Relaxed surfaces of YFO2 (P-6m2)

Miller indices refer to the conventional cell with roughly a = 3.9 Å, c = 4.3 Å. A slab's termination, or an adsorbate's site, needn't be the most stable one. Unless it was free, the lattice is the bulk crystal's, which may come from another functional.

A (0001) slab (8 F, 16 O and 8 Y atoms), relaxed in r2SCAN+rVV10 with the first 18 atoms held:
32
Lattice="3.8431 0 0 0 6.6564 0 0 0 32.988" pbc="T T F"
F 0 0 12.072
F 1.922 3.328 12.072
O 0 2.219 13.53
O 1.922 5.547 13.53
Y 0 0 14.283
Y 1.922 3.328 14.283
O 0 2.219 15.036
O 1.922 5.547 15.036
F 0 0 16.494
F 1.922 3.328 16.494
O 0 2.219 17.952
O 1.922 5.547 17.952
Y 0 0 18.705
Y 1.922 3.328 18.705
O 0 2.219 19.458
O 1.922 5.547 19.458
F 0 0 20.916
F 1.922 3.328 20.916
F 0 0.638 7.926
O 0 3.041 9.031
O 1.922 5.34 8.978
Y 0 6.437 9.721
Y 1.922 3.29 9.975
O 0 2.049 10.169
O 1.922 5.474 10.486
O 0 2.146 22.502
O 1.922 5.377 22.819
Y 0 6.618 23.013
Y 1.922 3.109 23.267
O 0 2.012 24.01
O 1.922 6.369 23.957
F 1.922 3.966 25.062

A (20-21) slab (7 F, 14 O and 7 Y atoms), relaxed in r2SCAN+rVV10 with the first 12 atoms held:
28
Lattice="3.8431 0 0 1.9215 9.4495 0 0 0 26.7271" pbc="T T F"
O 1.922 8.591 11.29
Y 1.922 2.966 11.544
O 3.843 1.871 12.317
F 1.922 5.036 12.322
O 3.843 3.281 12.847
Y 1.922 7.105 13.101
O 3.843 6.009 13.874
F 1.922 9.174 13.88
O 3.843 7.419 14.405
Y 3.843 1.794 14.659
O 1.922 0.699 15.432
F 3.843 3.863 15.437
F 3.843 4.373 6.5
Y 3.843 4.821 8.419
F 3.843 7.124 8.382
O 1.922 3.644 9.388
O 1.922 5.301 9.365
F 1.922 1.061 10.101
Y 3.843 8.385 10.097
O 1.922 7.212 10.588
O 1.922 2.193 15.586
Y 3.843 5.865 16.238
O 1.922 6.793 16.17
O 1.922 5.84 17.302
O 3.843 1.579 17.553
F 3.843 7.839 17.604
Y 1.922 0.452 17.72
O 3.843 0.768 18.809

A (11-22) slab (16 F, 32 O and 16 Y atoms), relaxed in r2SCAN+rVV10 with the first 24 atoms held:
64
Lattice="5.8586 0 0 0 13.3129 0 0 0 26.9028" pbc="T T F"
F 5.006 0 11.507
Y 2.077 3.328 11.507
F 5.006 6.656 11.507
Y 2.077 9.985 11.507
O 2.646 1.109 12.001
O 2.646 7.766 12.001
O 0.248 4.438 12.463
O 0.248 11.094 12.463
Y 0.817 0 12.957
F 3.746 3.328 12.957
Y 0.817 6.656 12.957
F 3.746 9.985 12.957
O 1.385 4.438 13.451
O 1.385 11.094 13.451
O 4.846 1.109 13.914
O 4.846 7.766 13.914
F 2.486 0 14.408
Y 5.415 3.328 14.408
F 2.486 6.656 14.408
Y 5.415 9.985 14.408
O 0.125 1.109 14.902
O 0.125 7.766 14.902
O 3.586 4.438 15.364
O 3.586 11.094 15.364
O 4.178 11.492 7.631
O 4.537 7.596 8.429
O 3.437 1.593 8.627
Y 4.979 9.716 8.639
O 3.198 11.363 8.614
O 4.816 0.958 8.7
Y 5.019 3.091 8.708
O 3.586 4.713 8.87
O 3.302 8.354 8.87
F 1.111 3.334 9.432
F 1.007 9.963 9.502
O 3.888 11.003 10.037
O 3.921 4.148 10.229
Y 3.424 6.575 10.184
Y 3.399 13.303 10.188
F 1.77 5.47 10.925
F 1.786 12.124 10.945
O 1.403 1.281 11.15
O 1.365 7.956 11.212
Y 4.051 0.146 15.816
Y 4.025 6.834 15.812
F 1.165 10.059 15.936
F 1.18 3.435 15.964
O 4.915 4.831 15.981
O 4.895 11.447 16.027
F 4.521 2.244 16.494
F 4.503 8.905 16.502
O 2.18 7.653 17.034
O 2.273 0.975 17.108
Y 2.81 3.33 17.224
Y 2.778 10.021 17.207
F 4.952 13.273 17.949
F 4.873 6.723 17.957
Y 1.043 6.395 18.36
O 2.312 8.152 18.449
O 2.579 1.459 18.503
O 2.809 5.103 18.547
Y 1.116 13.159 18.539
O 2.125 11.455 18.594
O 1.53 4.342 18.854

A (10-13) slab (16 F, 32 O and 16 Y atoms), relaxed in r2SCAN+rVV10 with the first 22 atoms held:
64
Lattice="7.6862 0 0 1.9215 10.92 0 0 0 26.0819" pbc="T T F"
F 3.843 2.686 11.693
F 7.686 2.686 11.693
O 3.843 5.305 12.128
O 7.686 5.305 12.128
O 1.922 8.958 12.157
O 5.765 8.958 12.157
Y 1.922 6.624 12.367
Y 5.765 6.624 12.367
F 3.843 10.563 13.041
F 7.686 10.563 13.041
O 1.922 2.262 13.475
O 5.765 2.262 13.475
O 3.843 5.915 13.505
O 7.686 5.915 13.505
Y 3.843 3.581 13.715
Y 7.686 3.581 13.715
F 1.922 7.52 14.389
F 5.765 7.52 14.389
O 1.922 10.139 14.823
O 5.765 10.139 14.823
O 1.922 2.872 14.853
O 5.765 2.872 14.853
O 4.639 6.786 6.735
O 3.533 6.615 7.568
O 7.592 5.073 7.79
O 4.128 3.926 8.056
F 1.784 3.08 8.445
Y 2.07 5.215 8.385
Y 5.514 5.65 8.425
O 5.865 1.279 8.84
O 7.282 4.369 9.084
O 2.066 0.734 9.176
O 3.922 4.393 9.475
Y 3.863 2.127 9.569
Y 7.827 2.103 9.612
F 6.033 10.399 9.924
F 2.017 10.533 9.999
F 1.624 6.297 10.125
F 5.267 6.841 10.172
O 5.824 1.454 10.335
O 2.022 1.338 10.547
Y 4.106 10.065 10.97
Y 7.897 10.136 11.049
O 2.943 8.274 11.357
O 6.926 8.272 11.537
Y 1.842 0.537 14.949
Y 5.798 0.441 15.076
F 7.662 1.44 15.784
F 3.841 4.349 15.822
F 7.709 4.288 15.822
O 2.727 9.677 15.82
O 3.746 0.102 16.074
O 3.903 7.217 16.323
Y 5.798 8.453 16.3
O 7.318 6.849 16.435
F 7.78 9.543 16.408
Y 1.698 7.892 16.922
Y 3.939 5.403 17.674
O 4.164 7.687 17.706
Y 7.559 5.103 17.774
O 7.193 7.363 17.835
O 1.889 5.795 18.008
O 5.676 4.641 18.53
F 1.88 9.199 18.466
